Relaxed crystal structures

HfZr2O6 (Imma), relaxed in r2SCAN:
{"group": "Imma", "cell": {"a": 4.006, "b": 4.006, "c": 31.943}, "sites": [["Hf", "4e", 0, 0.25, 0.0411], ["Zr", "4e", 0, 0.25, 0.3759], ["Zr", "4e", 0, 0.25, 0.708], ["O", "4e", 0, 0.25, 0.1077], ["O", "4e", 0, 0.25, 0.9745], ["O", "4e", 0, 0.25, 0.4434], ["O", "4e", 0, 0.25, 0.3084], ["O", "4e", 0, 0.25, 0.7755], ["O", "4e", 0, 0.25, 0.6406]]}

Hf2ZrO6 (Imma), relaxed in r2SCAN:
{"group": "Imma", "cell": {"a": 3.999, "b": 3.999, "c": 31.795}, "sites": [["Zr", "4e", 0, 0.25, 0.0423], ["Hf", "4e", 0, 0.25, 0.3741], ["Hf", "4e", 0, 0.25, 0.7086], ["O", "4e", 0, 0.25, 0.1101], ["O", "4e", 0, 0.25, 0.9744], ["O", "4e", 0, 0.25, 0.4411], ["O", "4e", 0, 0.25, 0.3071], ["O", "4e", 0, 0.25, 0.7756], ["O", "4e", 0, 0.25, 0.6416]]}

ZrTa2O7 (I-4m2), relaxed in r2SCAN:
{"group": "I-4m2", "cell": {"a": 3.885, "c": 18.506}, "sites": [["Zr", "2a", 0, 0, 0], ["Ta", "4f", 0, 0.5, 0.1471], ["O", "2c", 0, 0.5, 0.25], ["O", "4f", 0, 0.5, 0.0321], ["O", "4e", 0, 0, 0.1202], ["O", "4e", 0, 0, 0.3546]]}

ZrTa2O7 (C2), relaxed in r2SCAN:
{"group": "C2", "cell": {"a": 5.512, "b": 5.513, "c": 9.605, "beta": 106.48}, "sites": [["Zr", "2a", 0, 0, 0], ["Ta", "4c", 0.9152, 0.2707, 0.2937], ["O", "2b", 0, 0.2591, 0.5], ["O", "4c", 0.7842, 0.2536, 0.0636], ["O", "4c", 0.1274, 1.0087, 0.2407], ["O", "4c", 0.1534, 0.5089, 0.2906]]}

Zr2Ta2O9 (P2/m), relaxed in r2SCAN:
{"group": "P2/m", "cell": {"a": 3.936, "b": 3.916, "c": 12.032, "beta": 98.78}, "sites": [["Zr", "2m", 0.3024, 0, 0.1149], ["Ta", "2n", 0.4664, 0.5, 0.3405], ["O", "1h", 0.5, 0.5, 0.5], ["O", "2m", 0.4151, 0, 0.3022], ["O", "2m", 0.7812, 0, 0.0664], ["O", "2n", 0.3355, 0.5, 0.1627], ["O", "2n", 0.9321, 0.5, 0.3358]]}

Zr3Ta2O11 (C2), relaxed in r2SCAN:
{"group": "C2", "cell": {"a": 5.571, "b": 5.573, "c": 14.592, "beta": 90.34}, "sites": [["Zr", "2a", 0, 0, 0], ["Zr", "4c", 0.7513, 0.2473, 0.1876], ["Ta", "4c", 0.9743, 0.5266, 0.3701], ["O", "2b", 0, 0.5097, 0.5], ["O", "4c", 0.7516, 0.2513, 0.039], ["O", "4c", -0.0011, -0.0031, 0.1486], ["O", "4c", 0.7401, 0.2605, 0.3389], ["O", "4c", 0.9969, 0.5022, 0.2257], ["O", "4c", 0.2402, 0.2599, 0.3678]]}

HfZr2Ta2O11 (C2), relaxed in r2SCAN:
{"group": "C2", "cell": {"a": 5.567, "b": 5.568, "c": 14.546, "beta": 90.29}, "sites": [["Hf", "2a", 0, 0, 0], ["Zr", "4c", 0.7519, 0.2482, 0.1863], ["Ta", "4c", 0.9751, 0.527, 0.3697], ["O", "2b", 0, 0.5104, 0.5], ["O", "4c", 0.751, 0.2507, 0.0373], ["O", "4c", 0.0002, -0.0016, 0.147], ["O", "4c", 0.7406, 0.2612, 0.3382], ["O", "4c", 0.9975, 0.5031, 0.2247], ["O", "4c", 0.2405, 0.2607, 0.3673]]}

Hf2Zr2Ta2O13 (C2/m), relaxed in r2SCAN:
{"group": "C2/m", "cell": {"a": 34.337, "b": 3.941, "c": 3.955, "beta": 90.5}, "sites": [["Ta", "4i", 0.0552, 0, 0.0498], ["Zr", "4i", 0.6325, 0, -0.0102], ["Hf", "4i", 0.711, 0, 0.4973], ["O", "2a", 0, 0, 0], ["O", "4i", 0.0567, 0, 0.5137], ["O", "4i", 0.568, 0, 0.0148], ["O", "4i", 0.1165, 0, 0.0006], ["O", "4i", 0.6954, 0, -0.0038], ["O", "4i", 0.6489, 0, 0.4929], ["O", "4i", 0.7735, 0, 0.5009]]}

HfZr2Ta2O11 (Pnma), relaxed in r2SCAN:
{"group": "Pmcn", "cell": {"a": 25.929, "b": 4.9, "c": 5.266}, "sites": [["Hf", "4c", 0.25, 0.5148, 0.1881], ["Zr", "8d", 0.3437, 0.5116, 0.7623], ["Ta", "8d", 0.4452, 0.5195, 0.1798], ["O", "4c", 0.25, 0.3677, 0.8234], ["O", "8d", 0.3338, 0.361, 0.1224], ["O", "8d", 0.4223, 0.2949, 0.8718], ["O", "8d", 0.5107, 0.2997, 0.1402], ["O", "8d", 0.5992, 0.2084, 1.0128], ["O", "8d", 0.7009, 0.1907, 0.0269]]}

HfZr2Ta2O11 (Pnna), relaxed in r2SCAN:
{"group": "Pnna", "cell": {"a": 5.674, "b": 28.181, "c": 4.922}, "sites": [["Hf", "4d", 0.182, 0.25, 0.25], ["Zr", "8e", 0.546, 0.1571, 0.254], ["Ta", "8e", 0.1926, 0.0617, 0.2526], ["O", "4c", 0.25, 0, 0.1001], ["O", "8e", 0.4641, 0.2177, 0.4779], ["O", "8e", 0.2634, 0.1903, 0.0169], ["O", "8e", 0.7319, 0.1273, 0.564], ["O", "8e", 0.4974, 0.0924, 1.0356], ["O", "8e", 0.4407, 0.0473, 0.5302]]}
